Relaxed point defects in CuIn2AsS2 (I-4m2)

Each is one defect in a periodic cell, named by the atoms that it adds and removes. Nearby atoms may have rearranged, and its site needn't be the most stable one. Unless it was free, the lattice is the bulk crystal's, which may come from another functional.

One S vacancy (As9Cu9In18S17, charge -2), loosely relaxed in r2SCAN:
53
Lattice="-6.1494 -6.1494 -8.4081 -6.1494 6.1494 -8.4081 6.1494 -6.1494 -8.4081" pbc="T T T"
As -6.15 -4.103 -20.956
In -2.021 -6.24 -19.454
In -10.286 -1.969 -19.477
In -2.011 -1.969 -19.486
In -6.15 -6.13 -19.333
In -6.148 -2.069 -19.344
S -4.074 -6.151 -17.895
S -8.234 -2.031 -17.913
S -4.061 -2.035 -17.914
Cu -3.665 -4.087 -17.043
Cu -0.001 -4.107 -16.798
Cu -8.211 0.034 -16.734
Cu -4.09 0.032 -16.737
S -6.149 0.017 -15.661
S -2.022 -8.2 -15.603
S -10.279 -0.001 -15.603
S -2.021 0.001 -15.604
S -1.964 -4.099 -15.539
In -6.108 -5.684 -14.933
In -6.181 -2.504 -14.866
In -2.093 -6.182 -14.06
In -10.212 -2.017 -14.06
In -2.1 -2.017 -14.066
As -4.293 -6.138 -12.73
As -8.027 -2.061 -12.716
As -4.288 -2.062 -12.727
As -8.164 2.036 -12.555
As -4.137 2.042 -12.557
As 0.007 -6.149 -12.492
As -0.008 -2.044 -12.489
In -4.104 -4.103 -11.121
In 4.102 -4.111 -11.122
In -4.134 -0.089 -11.056
In -0.001 -4.098 -10.884
S -6.15 -4.106 -9.575
S -2.12 -4.094 -9.535
S 2.119 -4.095 -9.535
S -6.148 -0.012 -9.515
S -2.084 0.003 -9.493
S -6.151 4.101 -9.528
Cu -2.486 2.063 -8.635
Cu -6.149 -6.133 -8.413
Cu -6.15 -2.086 -8.407
Cu -2.059 -2.073 -8.33
Cu 2.058 -2.079 -8.323
S -4.127 -2.052 -7.196
S -0.002 -2.08 -7.248
S -4.186 2.052 -7.131
In -0.002 -4.109 -5.842
In -4.064 -4.102 -5.729
In 4.064 -4.101 -5.73
In -4.043 -0.033 -5.656
As -1.836 0.012 -4.335

One S vacancy (As9Cu9In18S17, charge -1, atomic moments summing to 0.6 μB), loosely relaxed in r2SCAN:
53
Lattice="-6.1494 -6.1494 -8.4081 -6.1494 6.1494 -8.4081 6.1494 -6.1494 -8.4081" pbc="T T T"
As -6.151 -4.102 -20.974
In -2.005 -6.199 -19.472
In -2.004 -2.008 -19.488
In -6.149 -6.123 -19.351
In -6.149 -2.075 -19.361
S -4.062 -6.141 -17.922
S -8.238 -2.043 -17.932
S -4.059 -2.045 -17.932
Cu -3.628 -4.09 -17.073
Cu -0.002 -8.225 -16.81
Cu 0 -4.106 -16.806
Cu -8.211 0.023 -16.76
Cu -4.089 0.022 -16.76
S -6.15 -0.061 -15.67
S -2.028 -8.198 -15.623
S -10.271 -0.008 -15.626
S -2.028 -0.007 -15.627
S -1.958 -4.099 -15.549
In -6.139 -5.685 -14.651
In -6.161 -2.488 -14.61
In -2.069 -6.184 -14.091
In -10.232 -2.017 -14.088
In -2.077 -2.017 -14.093
As -4.225 -6.128 -12.689
As -8.083 -2.078 -12.674
As -4.226 -2.076 -12.679
As -8.163 2.042 -12.61
As -4.137 2.045 -12.609
As 0.004 -6.159 -12.508
As -0.006 -2.035 -12.504
In -4.095 -4.109 -11.067
In 4.094 -4.114 -11.067
In -4.145 -0.048 -11.067
In -4.145 4.142 -11.076
In 0.001 -4.099 -10.925
S -6.15 -4.104 -9.557
S -2.088 -4.094 -9.521
S 2.088 -4.094 -9.519
S -6.149 -0.007 -9.525
S -2.089 0.01 -9.515
S -6.151 4.096 -9.535
Cu -2.518 2.059 -8.662
Cu -6.148 -6.142 -8.41
Cu -2.065 -2.066 -8.349
Cu 2.063 -2.066 -8.347
S -0.001 -1.993 -7.262
S -4.122 -2.049 -7.216
S -4.191 2.052 -7.141
In -0.001 -4.101 -5.897
In -4.084 -4.105 -5.755
In 4.082 -4.105 -5.756
In -4.072 -0.035 -5.686
As -1.915 0.02 -4.287

One As vacancy (As8Cu9In18S18, charge -3), loosely relaxed in r2SCAN:
53
Lattice="-6.1494 -6.1494 -8.4081 -6.1494 6.1494 -8.4081 6.1494 -6.1494 -8.4081" pbc="T T T"
In -6.087 -5.564 -19.57
In -6.21 -2.639 -19.58
In -2.087 -6.103 -19.433
In -2.111 -2.093 -19.432
S -4.047 -6.128 -17.911
S -8.246 -2.071 -17.914
S -4.102 -2.063 -17.947
Cu 0.009 -8.143 -16.792
Cu -4.038 -4.087 -16.785
Cu -0.001 -4.095 -16.787
Cu -0.011 -0.043 -16.787
S -2.059 -8.161 -15.702
S -6.153 -4.105 -15.658
S -10.236 -0.034 -15.702
S -6.147 0.014 -15.656
S -2.062 0.027 -15.661
S -2.01 -4.082 -15.589
In 1.471 -10.316 -14.177
In -1.468 -10.183 -14.177
In -1.954 -6.172 -14.158
In 1.943 -6.203 -14.156
In -6.146 -2.047 -14.197
In -1.939 -1.993 -14.155
As -3.881 2.042 -12.705
As -8.415 2.05 -12.705
As -4.09 -6.168 -12.609
As -8.21 -2.036 -12.615
As -4.08 -2.046 -12.615
As -0.009 -6.401 -12.456
As 0.012 -1.785 -12.459
In 0.001 -4.091 -11.218
In -4.092 -4.106 -11.023
In 4.092 -4.096 -11.024
In -4.04 0.034 -11.027
In -4.064 4.045 -11.02
S -6.15 -4.093 -9.553
S -2.04 -4.099 -9.587
S 2.041 -4.101 -9.586
S -6.137 0.047 -9.609
S -6.165 4.07 -9.607
S -2.052 0.008 -9.539
Cu 2.038 -6.152 -8.481
Cu -2.025 -6.146 -8.487
Cu -2.048 -2.054 -8.479
Cu 2.03 -2.057 -8.485
Cu -2.115 2.03 -8.384
S -4.094 -2.073 -7.254
S -0.004 -2.07 -7.254
S -4.139 2.037 -7.183
In -0.003 -0.015 -5.788
In -4.198 4.127 -5.752
In 0.001 -4.102 -5.737
As -2.068 -0.009 -4.203

One As vacancy (As8Cu9In18S18, charge -1), loosely relaxed in r2SCAN:
53
Lattice="-6.1494 -6.1494 -8.4081 -6.1494 6.1494 -8.4081 6.1494 -6.1494 -8.4081" pbc="T T T"
In -2.084 -6.091 -19.478
In -2.082 -2.116 -19.471
In -2.045 -10.249 -19.444
In -6.149 -5.57 -19.322
In -6.148 -2.611 -19.314
S -4.046 -6.132 -17.908
S -8.251 -2.053 -17.899
S -4.045 -2.052 -17.902
Cu -4.081 -8.209 -16.862
Cu -4.02 -4.096 -16.775
Cu 0 -4.105 -16.811
S -2.04 -8.167 -15.717
S -6.15 -4.104 -15.674
S -10.261 -0.033 -15.716
S -6.15 0.01 -15.669
S -2.044 -0.033 -15.713
S -1.98 -4.104 -15.562
In -1.503 -10.253 -14.31
In 1.518 -10.253 -14.306
In -6.153 -2.049 -14.215
In -1.976 -6.197 -14.141
In -1.979 -2.01 -14.143
As -8.439 2.048 -12.755
As -3.852 2.047 -12.756
As -4.095 -6.169 -12.611
As -8.206 -2.039 -12.618
As -4.101 -2.045 -12.618
As 0.003 -6.429 -12.446
As -0.004 -1.761 -12.449
In -0.003 -4.093 -11.103
In -4.071 0.056 -11.073
In -4.065 4.031 -11.059
In -4.109 -4.105 -11.035
S -6.152 -4.096 -9.556
S -2.05 -4.096 -9.57
S 2.045 -4.096 -9.571
S -6.152 0.061 -9.641
S -6.15 4.039 -9.634
S -2.104 0.015 -9.506
Cu -2.073 -2.059 -8.456
Cu -6.146 -1.983 -8.464
Cu -6.154 6.085 -8.464
Cu -2.067 -6.13 -8.446
Cu 2.065 -6.131 -8.446
Cu -2.13 2.047 -8.37
S 0 -2.061 -7.268
S -4.107 -2.02 -7.311
S -4.169 2.045 -7.154
In 0.003 -4.099 -5.758
In 0.004 -0.01 -5.804
In -4.167 -0.049 -5.734
In -4.178 4.142 -5.738
As -2.048 -0.015 -4.204

One As vacancy (As8Cu9In18S18, charge -2, atomic moments summing to 0.7 μB), loosely relaxed in r2SCAN:
53
Lattice="-6.1494 -6.1494 -8.4081 -6.1494 6.1494 -8.4081 6.1494 -6.1494 -8.4081" pbc="T T T"
In -2.082 -6.097 -19.453
In -2.097 -2.107 -19.452
In -6.131 -5.573 -19.441
In -6.166 -2.622 -19.443
S -4.048 -6.129 -17.912
S -8.247 -2.065 -17.911
S -4.07 -2.056 -17.921
Cu -4.027 -4.091 -16.78
Cu 0 -4.097 -16.798
Cu -0.005 -0.052 -16.812
S -2.05 -8.168 -15.7
S -6.151 -4.105 -15.667
S -10.246 -0.03 -15.702
S -6.15 0.011 -15.662
S -2.057 -0.01 -15.693
S -1.996 -4.09 -15.576
In 1.493 -10.268 -14.254
In -1.493 -10.234 -14.253
In -6.146 -2.049 -14.206
In -1.967 -6.181 -14.149
In -1.961 -2 -14.148
As -8.432 2.047 -12.732
As -3.868 2.047 -12.732
As -4.095 -6.167 -12.611
As -8.206 -2.038 -12.615
As -4.088 -2.041 -12.615
As -0.004 -6.417 -12.453
As 0.005 -1.774 -12.455
In 0 -4.096 -11.167
In -4.1 -4.104 -11.03
In 4.1 -4.101 -11.029
In -4.055 0.048 -11.048
In -4.065 4.039 -11.04
S -6.149 -4.096 -9.554
S -2.042 -4.101 -9.583
S 2.042 -4.094 -9.583
S -6.142 0.052 -9.62
S -6.157 4.06 -9.62
S -2.082 0.009 -9.518
Cu -2.042 -6.141 -8.472
Cu 2.043 -6.137 -8.472
Cu -2.053 -2.06 -8.472
Cu 2.049 -2.056 -8.471
Cu -6.146 -1.992 -8.41
Cu -2.123 2.038 -8.378
S 0 -2.067 -7.26
S -4.098 -2.039 -7.285
S -4.153 2.04 -7.169
In -0.003 -0.012 -5.797
In 0 -4.102 -5.748
In -4.188 -0.05 -5.739
In -4.183 4.132 -5.745
As -2.061 -0.015 -4.203

One In vacancy (As9Cu9In17S18, charge -3), relaxed in r2SCAN:
53
Lattice="-6.1494 -6.1494 -8.4081 -6.1494 6.1494 -8.4081 6.1494 -6.1494 -8.4081" pbc="T T T"
As -6.148 -4.65 -20.779
In -6.148 -2.311 -19.586
In -2.052 -10.212 -19.466
In -2.048 -2.091 -19.467
In -2.088 -6.151 -19.349
S -4.057 -6.147 -17.975
S -8.199 -2.079 -18.01
S -4.099 -2.074 -18.01
Cu -4.061 -8.152 -16.885
Cu -4.061 -4.147 -16.886
Cu -0.007 -8.2 -16.769
Cu -0.001 -4.097 -16.766
Cu -0.001 0 -16.785
S -6.15 -4.1 -15.727
S -10.222 -0.003 -15.678
S -6.15 -0.004 -15.724
S -2.079 -0.001 -15.678
S -2.036 -8.235 -15.598
S -2.032 -4.061 -15.595
In -1.985 -6.149 -14.176
In -6.154 -2.064 -14.239
In -1.88 -10.293 -14.102
In 1.882 -10.295 -14.1
In -1.883 -2.007 -14.095
In 1.874 -2.009 -14.097
As -4.106 -6.155 -12.631
As -8.216 -2.008 -12.647
As -4.091 -2.012 -12.647
As -8.211 2.005 -12.649
As -4.085 2 -12.648
As -0.001 -6.146 -12.478
As -0.005 -1.492 -12.363
In -0.004 -3.834 -11.173
In -4.103 -4.068 -11.058
In -4.1 4.054 -11.059
In -4.064 -0.007 -10.94
S -6.152 -4.091 -9.562
S -2.054 -4.078 -9.6
S 2.048 -4.071 -9.599
S -2.095 -0.009 -9.565
S -6.149 4.097 -9.563
S -6.151 0.004 -9.522
Cu -2.035 -6.155 -8.513
Cu 2.033 -6.15 -8.514
Cu -2.11 -2.012 -8.472
Cu -2.093 1.996 -8.481
S -0.005 -2.056 -7.318
S -4.125 -2.088 -7.188
S -4.117 2.087 -7.191
In -0.001 -0.004 -5.86
In 0.002 -4.094 -5.832
In -4.167 0.001 -5.768
As -2.046 -0.001 -4.223

One In vacancy (As9Cu9In17S18, charge -2, atomic moments summing to 0.9 μB), loosely relaxed in r2SCAN:
53
Lattice="-6.1494 -6.1494 -8.4081 -6.1494 6.1494 -8.4081 6.1494 -6.1494 -8.4081" pbc="T T T"
As -6.146 -4.662 -20.791
In -6.15 -2.307 -19.574
In -2.049 -10.217 -19.464
In -2.046 -2.085 -19.465
In -2.068 -6.152 -19.394
S -8.207 -2.078 -18
S -4.092 -2.073 -18.002
S -4.008 -6.146 -17.944
Cu -4.041 -8.148 -16.871
Cu -4.041 -4.148 -16.869
Cu -0.004 -8.194 -16.784
Cu -0.001 -4.103 -16.782
Cu -0.002 0 -16.784
S -6.152 -4.097 -15.708
S -10.226 -0.004 -15.683
S -6.15 -0.006 -15.72
S -2.076 -0.002 -15.683
S -2.02 -8.233 -15.608
S -2.018 -4.063 -15.607
In -1.999 -6.149 -14.173
In -6.155 -2.054 -14.238
In -1.896 -10.303 -14.106
In 1.903 -10.306 -14.106
In -1.902 -1.996 -14.099
In 1.89 -1.997 -14.099
As -8.207 -2.026 -12.65
As -4.102 -2.03 -12.651
As -8.2 2.022 -12.651
As -4.094 2.02 -12.652
As -4.111 -6.155 -12.629
As -0.002 -6.147 -12.499
As -0.006 -1.477 -12.371
In -0.003 -3.84 -11.164
In -4.106 -4.073 -11.058
In -4.103 4.061 -11.057
In -4.085 -0.006 -10.988
S -6.151 -4.094 -9.569
S -2.062 -4.079 -9.592
S 2.056 -4.072 -9.592
S -6.15 4.101 -9.57
S -6.151 0.004 -9.536
S -2.147 -0.007 -9.534
Cu -2.036 -6.154 -8.505
Cu 2.033 -6.151 -8.507
Cu -2.123 -2.008 -8.459
Cu -2.115 1.993 -8.463
S -0.002 -2.062 -7.298
S -4.136 -2.085 -7.199
S -4.134 2.085 -7.197
In 0.003 -4.109 -5.831
In -4.153 0.001 -5.763
In -0.001 -0.006 -5.846
As -2.041 -0.001 -4.22

One interstitial S atom (As9Cu9In18S19, charge -2), loosely relaxed in r2SCAN:
55
Lattice="-6.1494 -6.1494 -8.4081 -6.1494 6.1494 -8.4081 6.1494 -6.1494 -8.4081" pbc="T T T"
Cu -6.128 -6.16 -25.18
As -6.194 -4.111 -21.033
In -6.275 -2.013 -19.488
In -2.038 -10.244 -19.355
In -10.159 -2.118 -19.434
In -2.102 -2.213 -19.199
In -2.002 -5.963 -19.103
S -4.368 -1.985 -17.957
S -4.308 -6.197 -17.919
S -8.205 -2.031 -17.897
S -2.021 -4.027 -17.354
Cu -8.204 0.032 -16.755
Cu -4.211 -4.161 -16.672
S -2.106 -0.04 -15.784
S -2.07 -8.252 -15.705
S -10.231 -0.028 -15.579
S -6.189 -0.02 -15.56
S -6.379 -4.048 -15.489
In -1.4 -2.424 -14.994
S -3.182 -4.113 -14.555
In -2.188 -6.303 -14.151
In -5.985 -2.015 -13.965
In -10.109 -1.971 -13.944
As -0.069 -2.055 -12.68
As -0.084 -6.098 -12.643
As -3.754 -1.933 -12.642
As -8.193 2.026 -12.579
As -4.061 1.976 -12.594
As -4.144 -6.181 -12.439
As -8.073 -1.906 -12.344
In -4.099 -3.941 -11.057
In -0.046 -4.047 -11.019
In -4.078 -0.096 -10.958
In -0.115 -0.034 -11.044
S -5.955 4.227 -9.595
S -6.11 -4.088 -9.488
S -2.053 -4.069 -9.502
S 1.998 -4.086 -9.529
S -2.056 0.056 -9.468
S -5.929 -0.014 -9.362
Cu 1.933 -6.136 -8.426
Cu -6.08 -2.083 -8.361
Cu 1.986 -2.061 -8.375
Cu -2.027 -2.019 -8.354
Cu -2.143 2.092 -8.312
Cu -6.026 2.159 -8.288
S -4.055 -2.047 -7.161
S -0.018 -2.017 -7.153
S -4.093 2.122 -7.078
In 4.082 -4.213 -5.853
In -4.074 -4.121 -5.737
In 0 -4.097 -5.736
In -4.078 -0.012 -5.673
In -0.04 0.021 -5.638
As -2.086 -0.096 -3.999

One interstitial S atom (As9Cu9In18S19, charge -1, atomic moments summing to 0.8 μB), loosely relaxed in r2SCAN:
55
Lattice="-6.1494 -6.1494 -8.4081 -6.1494 6.1494 -8.4081 6.1494 -6.1494 -8.4081" pbc="T T T"
As -6.158 -4.141 -21.023
In -6.236 -2.056 -19.481
In -2.079 -10.171 -19.443
In -2.037 -5.869 -19.094
In -2.021 -2.143 -19.147
S -4.291 -6.178 -17.882
S -8.163 -2.06 -17.897
S -4.324 -1.988 -17.945
S -1.912 -3.974 -17.35
Cu -8.178 0.007 -16.789
Cu -4.168 -4.009 -16.715
S -2.064 -8.273 -15.715
S -2.058 -0.021 -15.742
S -10.204 0.027 -15.599
S -6.168 -0.011 -15.588
S -6.32 -4.086 -15.517
S -3.141 -4.136 -14.668
In -2.099 -6.306 -14.177
In -2.102 -1.964 -14.162
In -10.168 -1.99 -14.097
In -6.195 -2.02 -14.046
As -0.017 -6.156 -12.657
As -0.005 -2.09 -12.623
As -4.071 1.966 -12.593
As -8.167 2.113 -12.559
As -4.098 -6.31 -12.508
As -4.107 -2.001 -12.493
As -8.209 -1.815 -12.389
In -4.097 -4.157 -11.051
In -0.047 -4.139 -11.013
In -0.063 -0.045 -11.014
In -3.987 3.981 -10.98
In -4.042 -0.028 -10.915
S -6.152 -4.097 -9.555
S -2.06 -4.107 -9.519
S 2 -4.099 -9.545
S -2.024 -0.002 -9.462
S -5.893 4.269 -9.495
S -5.964 -0.112 -9.413
Cu -5.849 2.123 -8.56
Cu 1.968 -6.125 -8.447
Cu -6.077 -6.047 -8.382
Cu -6.088 -2.148 -8.371
Cu -2.025 -2.079 -8.366
Cu 1.979 -2.071 -8.416
Cu -2.078 2.046 -8.35
S -4.065 -2.068 -7.192
S -0.014 -2.049 -7.18
S -4.06 2.072 -7.138
In 4.102 -4.159 -5.817
In -4.04 -4.097 -5.721
In -0.006 -4.107 -5.743
In -4.024 -0.034 -5.712
In -0.023 -0.022 -5.662
As -2.053 -0.072 -4.008

One interstitial S atom (As9Cu9In18S19, charge -3, atomic moments summing to 0.8 μB), relaxed in r2SCAN:
55
Lattice="-6.1494 -6.1494 -8.4081 -6.1494 6.1494 -8.4081 6.1494 -6.1494 -8.4081" pbc="T T T"
In -4.049 -8.131 -22.334
As -6.216 -4.125 -21.001
In -6.272 -1.997 -19.503
In -2.031 -10.239 -19.343
In -2.073 -2.217 -19.194
In -2.021 -5.985 -19.117
S -4.362 -1.985 -17.963
S -4.315 -6.215 -17.904
S -8.205 -2.042 -17.901
S -2.003 -4.066 -17.424
Cu -4.204 -0.003 -16.814
Cu -4.224 -4.126 -16.723
Cu -8.208 0.008 -16.739
S -2.095 0.037 -15.79
S -2.062 -8.199 -15.689
S -10.231 -0.023 -15.556
S -6.189 -0.041 -15.553
S -6.392 -4.064 -15.484
In -1.316 -2.43 -15.113
S -3.206 -4.069 -14.623
In -2.144 -6.208 -14.18
In -6.157 -6.129 -14.04
In -6.017 -2.04 -13.955
As -3.763 -1.981 -12.682
As -0.15 -2.048 -12.653
As -0.069 -6.046 -12.613
As -4.063 1.932 -12.584
As -8.2 2.024 -12.588
As -4.098 -6.21 -12.455
As -8.117 -1.915 -12.359
In -4.082 -3.974 -11.07
In -0.029 -3.989 -10.968
In -4.07 -0.165 -10.966
In -0.121 -0.069 -11.003
In -4.014 4 -11.036
S -5.937 4.279 -9.589
S -6.087 -4.06 -9.503
S -2.068 -4.087 -9.474
S 2.021 -4.094 -9.501
S -5.921 -0.039 -9.39
S -2.079 0.044 -9.442
Cu -6.099 -6.086 -8.356
Cu 1.978 -2.071 -8.363
Cu -5.984 2.138 -8.363
Cu -6.097 -2.077 -8.337
Cu -2.053 -2.034 -8.33
Cu -2.151 2.086 -8.311
S -4.079 -2.04 -7.13
S -0.028 -2.03 -7.139
S -4.086 2.115 -7.071
In 4.076 -4.171 -5.857
In -4.101 -4.117 -5.714
In -0.002 -4.116 -5.729
In -4.065 0.008 -5.651
As -2.059 -0.096 -3.989

One interstitial As atom (As10Cu9In18S18, charge +1), relaxed in r2SCAN:
55
Lattice="-6.1494 -6.1494 -8.4081 -6.1494 6.1494 -8.4081 6.1494 -6.1494 -8.4081" pbc="T T T"
As -6.167 -4.103 -20.896
In -1.958 -6.166 -19.475
In -1.954 -2.035 -19.48
In -2.026 -10.25 -19.4
In -6.126 -2.011 -19.292
S -3.895 -1.972 -17.954
S -3.888 -6.227 -17.934
S -8.41 -1.941 -17.94
As -6.215 -4.082 -17.501
Cu -3.812 -4.095 -16.936
Cu -4.028 -8.232 -16.789
Cu -0.021 -8.216 -16.766
Cu -0.018 0.018 -16.765
S -6.137 0.001 -15.732
S -2.029 -8.228 -15.591
S -1.943 -4.095 -15.593
S -10.288 0.034 -15.615
S -2.031 0.024 -15.594
S -5.71 -4.108 -15.323
In -2.047 -6.177 -14.156
In -2.043 -10.252 -14.098
In -2.043 -2.019 -14.148
In -6.135 -1.879 -14.11
As -4.094 -6.158 -12.559
As -8.215 -2.078 -12.629
As -4.094 -2.061 -12.558
As -8.172 2.048 -12.631
As -4.158 2.034 -12.598
As -0.002 -6.169 -12.54
As -0.002 -2.005 -12.528
In -4.122 -4.111 -10.965
In 0.01 -4.091 -10.998
In -4.231 -0.017 -11.016
In -4.235 4.09 -11.027
In 0.023 -0.025 -10.849
S -6.162 -4.097 -9.506
S -2.051 -4.094 -9.524
S 2.07 -4.1 -9.531
S -2.266 -0.097 -9.512
S -6.183 -0.024 -9.497
S -6.182 4.133 -9.501
Cu -2.476 2.059 -8.772
Cu -6.158 2.052 -8.455
Cu -2.103 -6.107 -8.364
Cu 2.119 -6.128 -8.392
Cu -2.106 -2.091 -8.353
S 0.012 -2.067 -7.321
S -4.144 -2.086 -7.209
S -4.187 2.055 -7.234
In -0.005 -4.11 -5.846
In -4.136 -0.03 -5.787
In -4.141 4.134 -5.777
In -4.15 -4.099 -5.702
In 0.014 -0.187 -5.702
As -2.066 0.029 -4.222

One interstitial As atom (As10Cu9In18S18, charge +3), loosely relaxed in r2SCAN:
55
Lattice="-6.1494 -6.1494 -8.4081 -6.1494 6.1494 -8.4081 6.1494 -6.1494 -8.4081" pbc="T T T"
Cu -6.168 -6.117 -25.172
As -6.156 -4.101 -20.987
In -1.98 -6.166 -19.431
In -2.028 -2.073 -19.422
S -4.019 -6.249 -17.926
S -4.08 -1.986 -17.916
S -8.262 -1.94 -17.912
As -6.212 -4.097 -17.553
Cu -3.869 -4.125 -16.93
Cu -0.007 -8.22 -16.762
Cu -4.068 0.023 -16.727
Cu -8.247 0.057 -16.709
S -1.976 -4.106 -15.683
S -6.15 -0.002 -15.663
S -2.026 -8.203 -15.634
S -10.287 0.007 -15.646
S -2.042 -0.009 -15.635
S -5.829 -4.109 -15.329
In -2.08 -6.148 -14.204
In -2.075 -2.063 -14.203
In -10.246 -2.043 -14.212
In -6.142 -1.873 -14.023
As -0.012 -6.052 -12.634
As -8.24 -2.087 -12.572
As -0.005 -2.136 -12.634
As -8.195 2.034 -12.601
As -4.109 2.058 -12.584
As -4.068 -6.132 -12.534
As -4.054 -2.045 -12.527
In -0.002 -8.091 -11.1
In 0.06 -0.108 -11.091
In -4.139 0.019 -10.994
In -4.187 4.104 -11
In -4.114 -4.09 -10.932
In 0.005 -4.094 -10.926
In 4.111 -4.115 -10.949
S -6.159 -4.093 -9.487
S -2.045 -4.086 -9.476
S 2.053 -4.109 -9.482
S -2.062 -0.062 -9.482
S -6.141 -0.037 -9.502
S -6.184 4.147 -9.503
Cu -2.434 2.073 -8.714
Cu -6.16 2.051 -8.511
Cu -2.079 -2.079 -8.302
Cu 2.101 -2.102 -8.317
S 0.016 -2.061 -7.253
S -4.179 2.059 -7.281
S -4.119 -2.042 -7.24
In -4.104 -4.093 -5.768
In 0.001 -4.109 -5.78
In 4.091 -4.11 -5.764
In -4.098 0.009 -5.804
In -0.01 -0.191 -5.612
As -2.103 0.002 -4.151

One interstitial As atom (As10Cu9In18S18, charge -1), loosely relaxed in r2SCAN:
55
Lattice="-6.1494 -6.1494 -8.4081 -6.1494 6.1494 -8.4081 6.1494 -6.1494 -8.4081" pbc="T T T"
As -6.181 -4.1 -21.091
In -10.238 -2.055 -19.486
In -6.201 -2.012 -19.543
In -2.047 -5.979 -19.25
In -2.052 -2.203 -19.27
S -4.229 -6.18 -17.998
S -8.218 -1.997 -18.023
S -4.217 -2.039 -18
Cu -3.258 -4.118 -17.344
Cu -0.006 -8.187 -16.817
Cu -4.188 -0.011 -16.813
S -1.434 -4.104 -15.879
S -2.104 -8.167 -15.746
S -10.271 -0.018 -15.652
S -2.106 -0.032 -15.745
S -6.219 -0.026 -15.633
As -6.535 -4.111 -15.505
S -4.266 -4.104 -15.32
In -2.363 -6.009 -14.408
In -2.344 -2.193 -14.406
In 1.949 -6.182 -14.104
In 1.962 -2.011 -14.095
In -6.409 -2 -14.029
As -0.235 -6.114 -12.722
As -0.225 -2.084 -12.72
As -4.089 2.048 -12.663
As -4.236 -6.175 -12.588
As -4.224 -2.03 -12.593
As -8.181 2.051 -12.64
As -8.377 -1.919 -12.368
In -0.102 -4.101 -11.068
In -4.082 -0.002 -11.083
In -0.056 -0.038 -11.134
In -4.178 -4.102 -11.03
In 3.993 -4.093 -10.968
S -2.071 -0.041 -9.61
S -6.208 -4.091 -9.522
S -2.126 -4.095 -9.547
S 1.891 -4.103 -9.532
S -6.037 0.011 -9.537
S -6.052 4.103 -9.542
Cu -2.155 2.057 -8.723
Cu -5.572 2.059 -8.501
Cu -2.084 -6.13 -8.393
Cu 6.141 -6.148 -8.412
Cu -2.082 -2.067 -8.39
Cu 1.968 -2.056 -8.399
S -4.119 -2.03 -7.245
S -0.068 -2.04 -7.222
S -3.831 2.055 -7.103
In 4.072 -4.1 -5.893
In -4.094 -4.1 -5.811
In 0.007 -4.109 -5.843
In -0.266 -0.068 -5.621
As -2.241 -0.111 -3.969

One interstitial As atom (As10Cu9In18S18, charge -3), loosely relaxed in r2SCAN:
55
Lattice="-6.1494 -6.1494 -8.4081 -6.1494 6.1494 -8.4081 6.1494 -6.1494 -8.4081" pbc="T T T"
As -6.218 -4.183 -20.988
In -6.255 -2.056 -19.451
In -2.094 -10.162 -19.29
In -2.083 -2.07 -19.076
In -2.07 -5.836 -19.024
S -4.344 -6.143 -17.868
S -4.379 -2.066 -17.861
S -8.262 -2.013 -17.949
S -1.705 -3.865 -17.22
Cu -4.779 -4.085 -16.784
Cu -4.156 -0.062 -16.716
Cu -8.258 -0.014 -16.721
S -2.092 -8.419 -15.792
S -2.005 -0.232 -15.672
S -10.269 -0.062 -15.5
S -6.227 0.032 -15.526
S -6.571 -4.025 -15.394
As -2.912 -4.432 -15.291
In -0.864 -6.144 -15.19
In -2.051 -2.274 -14.138
In -10.233 1.998 -14.068
In 1.929 -6.184 -13.973
In -6.252 -1.969 -13.964
In -6.186 -6.082 -13.914
In 2.047 -2.055 -13.945
As -3.818 -5.885 -12.923
As -4.005 2.157 -12.67
As -0.222 -6.125 -12.499
As -4.084 -1.994 -12.535
As -8.206 2.146 -12.472
As -0.057 -2.333 -12.446
As -8.257 -1.809 -12.275
In -3.877 -7.889 -11.319
In -0.081 -0.15 -11.076
In -3.98 0.112 -11.082
In -4.145 -4.146 -11.034
In -0.058 -4.368 -10.672
S -5.774 4.264 -9.777
S -5.91 -0.182 -9.596
S -6.121 -4.176 -9.496
S -2.049 0.02 -9.496
S -2.214 -4.063 -9.388
S 2.045 -4.107 -9.334
Cu -5.642 2.207 -8.599
Cu -2.216 2.095 -8.463
Cu -6.04 -2.172 -8.357
Cu -6.084 6.075 -8.389
Cu -2.076 -2.007 -8.296
Cu 1.914 -2.003 -8.278
S -4.052 -2.112 -7.094
S -0.087 -1.957 -7.092
S -4.031 2.087 -7.051
In 4.135 -4.248 -5.93
In -0.031 -4.041 -5.679
As -2.134 -0.027 -3.935

One interstitial As atom (As10Cu9In18S18, charge +2, atomic moments summing to 0.7 μB), relaxed in r2SCAN:
55
Lattice="-6.1494 -6.1494 -8.4081 -6.1494 6.1494 -8.4081 6.1494 -6.1494 -8.4081" pbc="T T T"
Cu -6.166 -6.126 -25.172
As -6.164 -4.105 -20.94
In -1.982 -6.157 -19.451
In -1.994 -2.048 -19.455
In -2.026 -10.249 -19.382
In -6.127 -1.973 -19.424
S -3.98 -6.229 -17.932
S -3.996 -1.971 -17.938
S -8.309 -1.949 -17.925
As -6.213 -4.091 -17.49
Cu -3.846 -4.1 -16.916
Cu -4.033 -8.237 -16.768
Cu -0.021 -8.215 -16.762
Cu -8.247 0.046 -16.74
S -6.136 0.003 -15.698
S -2.032 -8.218 -15.611
S -1.959 -4.099 -15.636
S -10.285 0.021 -15.635
S -2.033 0.01 -15.616
S -5.75 -4.107 -15.3
In -2.061 -6.165 -14.179
In -10.265 -2.028 -14.204
In -2.059 -2.037 -14.174
In -6.139 -1.86 -14.058
As -0.003 -6.102 -12.592
As -8.232 -2.075 -12.599
As 0 -2.084 -12.586
As -8.192 2.045 -12.616
As -4.135 2.039 -12.588
As -4.075 -6.151 -12.542
As -4.073 -2.061 -12.54
In 0.006 -4.096 -10.954
In 0.032 -0.075 -10.992
In -4.187 -0.007 -11.002
In -4.196 4.088 -11.01
In -4.124 -4.107 -10.946
S -6.163 -4.093 -9.493
S -2.052 -4.096 -9.499
S 2.067 -4.098 -9.514
S -2.156 -0.09 -9.498
S -6.171 -0.026 -9.502
S -6.18 4.141 -9.51
Cu -2.461 2.058 -8.749
Cu -6.163 2.057 -8.484
Cu 2.111 -6.116 -8.364
Cu -2.099 -2.095 -8.322
S 0.018 -2.065 -7.289
S -4.186 2.055 -7.262
S -4.138 -2.067 -7.228
In -0.007 -4.107 -5.811
In -4.117 -0.014 -5.801
In -4.131 -4.098 -5.739
In 4.094 -4.107 -5.726
In 0.008 -0.204 -5.649
As -2.085 0.024 -4.19
